Relaxed surfaces of ZrPd6Zn (P4/mmm)

Miller indices refer to the conventional cell with roughly a = 5.6 Å, c = 4.0 Å. A slab's termination, or an adsorbate's site, needn't be the most stable one. Unless it was free, the lattice is the bulk crystal's, which may come from another functional.

A (201) slab (24 Pd, 4 Zn and 4 Zr atoms), relaxed in RPBE:
32
Lattice="5.7213 0 0 0 9.7469 0 0 0 21.9716" pbc="T T F"
Pd 0 1.491 7.52
Pd 1.431 8.781 7.493
Pd 4.29 8.781 7.493
Zn 2.861 1.456 7.646
Pd 1.444 3.934 7.55
Pd 4.277 3.934 7.55
Pd 2.861 6.332 7.556
Zr 0 6.343 7.694
Pd 1.44 2.272 9.838
Pd 4.281 2.272 9.838
Pd 0 4.706 9.824
Zn 2.861 4.686 9.776
Pd 1.435 7.136 9.847
Pd 4.286 7.136 9.847
Zr 0 9.608 9.754
Pd 2.861 9.562 9.836
Pd 1.44 0.595 12.134
Pd 4.281 0.595 12.134
Pd 2.861 3.051 12.135
Pd 1.435 5.477 12.125
Pd 4.286 5.477 12.125
Pd 0 7.907 12.148
Zr 0 3.005 12.218
Zn 2.861 7.927 12.195
Zn 2.861 1.411 14.326
Zr 0 6.27 14.278
Pd 2.861 6.281 14.415
Pd 1.444 8.679 14.421
Pd 4.277 8.679 14.421
Pd 0 1.375 14.452
Pd 1.431 3.833 14.479
Pd 4.29 3.833 14.479

A (201) slab with CO added as an adsorbate (1 C, 1 O, 48 Pd, 8 Zn and 8 Zr atoms), relaxed in RPBE with the first 32 atoms held:
66
Lattice="5.7213 9.7469 0 -5.7213 9.7469 0 0 0 21.9716" pbc="T T F"
Pd -4.29 8.781 6.243
Pd -1.431 8.781 6.243
Pd 1.431 8.781 6.243
Pd 4.29 8.781 6.243
Pd 0 1.491 6.27
Pd -1.444 3.934 6.3
Pd 1.444 3.934 6.3
Pd -2.861 6.332 6.306
Pd 2.861 6.332 6.306
Pd 0 11.238 6.27
Pd -1.444 13.681 6.3
Pd 1.444 13.681 6.3
Zr 0 6.343 6.444
Zn -2.861 11.202 6.396
Zn 2.861 11.202 6.396
Zr 0 16.09 6.444
Zr 0 9.608 8.504
Zn -2.861 14.433 8.526
Zn 2.861 14.433 8.526
Zr 0 19.355 8.504
Pd 0 4.706 8.574
Pd -1.435 7.136 8.597
Pd 1.435 7.136 8.597
Pd -2.861 9.562 8.586
Pd 2.861 9.562 8.586
Pd -4.281 12.018 8.588
Pd -1.44 12.018 8.588
Pd 1.44 12.018 8.588
Pd 4.281 12.018 8.588
Pd 0 14.453 8.574
Pd -1.435 16.883 8.597
Pd 1.435 16.883 8.597
Zr 0 3.003 10.928
Pd -1.427 5.467 10.887
Pd 1.427 5.467 10.887
Zn -2.86 7.934 10.937
Pd 0 7.916 10.887
Zn 2.86 7.934 10.937
Pd -1.437 10.349 10.873
Pd 1.437 10.349 10.873
Pd -4.29 10.351 10.899
Pd 4.29 10.351 10.899
Pd -2.874 12.804 10.892
Pd 2.873 12.804 10.892
Pd -1.44 15.226 10.877
Pd 1.44 15.226 10.877
Pd 0 17.659 10.895
Zr 0 12.762 10.957
Zr 0 6.344 13.026
Zr 0 16.026 13.031
Zn -2.824 11.156 13.057
Zn 2.824 11.156 13.057
Pd -2.841 6.276 13.161
Pd 2.841 6.277 13.161
Pd -4.277 8.673 13.167
Pd -1.45 8.694 13.164
Pd 1.45 8.695 13.164
Pd 4.277 8.673 13.167
Pd 0 11.132 13.194
Pd -1.429 13.592 13.224
Pd 1.429 13.592 13.224
Pd 0 1.396 13.296
Pd -1.412 3.811 13.308
Pd 1.412 3.811 13.308
C 0 2.994 14.656
O 0 2.969 15.844

A (201) slab with CO added as an adsorbate (1 C, 1 O, 48 Pd, 8 Zn and 8 Zr atoms), relaxed in RPBE with the first 32 atoms held:
66
Lattice="5.7213 9.7469 0 -5.7213 9.7469 0 0 0 21.9716" pbc="T T F"
Pd -4.29 8.781 6.243
Pd -1.431 8.781 6.243
Pd 1.431 8.781 6.243
Pd 4.29 8.781 6.243
Pd 0 1.491 6.27
Pd -1.444 3.934 6.3
Pd 1.444 3.934 6.3
Pd -2.861 6.332 6.306
Pd 2.861 6.332 6.306
Pd 0 11.238 6.27
Pd -1.444 13.681 6.3
Pd 1.444 13.681 6.3
Zr 0 6.343 6.444
Zn -2.861 11.202 6.396
Zn 2.861 11.202 6.396
Zr 0 16.09 6.444
Zr 0 9.608 8.504
Zn -2.861 14.433 8.526
Zn 2.861 14.433 8.526
Zr 0 19.355 8.504
Pd 0 4.706 8.574
Pd -1.435 7.136 8.597
Pd 1.435 7.136 8.597
Pd -2.861 9.562 8.586
Pd 2.861 9.562 8.586
Pd -4.281 12.018 8.588
Pd -1.44 12.018 8.588
Pd 1.44 12.018 8.588
Pd 4.281 12.018 8.588
Pd 0 14.453 8.574
Pd -1.435 16.883 8.597
Pd 1.435 16.883 8.597
Pd -1.439 5.482 10.864
Pd 1.443 5.489 10.888
Zn -2.861 7.934 10.938
Pd 0.02 7.912 10.913
Zn 2.86 7.933 10.925
Pd -4.285 10.338 10.878
Pd -1.438 10.338 10.878
Pd 1.441 10.338 10.888
Pd 4.279 10.338 10.888
Pd -2.861 12.804 10.885
Pd 2.86 12.804 10.879
Pd -1.445 15.236 10.889
Pd 1.437 15.228 10.864
Pd -0.021 17.659 10.913
Zr -0.001 3.006 10.958
Zr -0.001 12.753 10.958
Zr -0.04 6.249 13.017
Zr 0.039 15.995 13.017
Zn -2.861 11.166 13.074
Zn 2.86 11.186 13.06
Pd 0.014 1.391 13.192
Pd -1.431 3.839 13.228
Pd 1.434 3.853 13.223
Pd -2.862 6.293 13.165
Pd 2.859 6.316 13.244
Pd -4.287 8.687 13.165
Pd -1.435 8.686 13.165
Pd -0.016 11.138 13.192
Pd -1.436 13.6 13.223
Pd 1.429 13.585 13.228
Pd 1.465 8.715 13.261
Pd 4.256 8.713 13.262
C 2.859 7.914 14.634
O 2.861 7.934 15.823
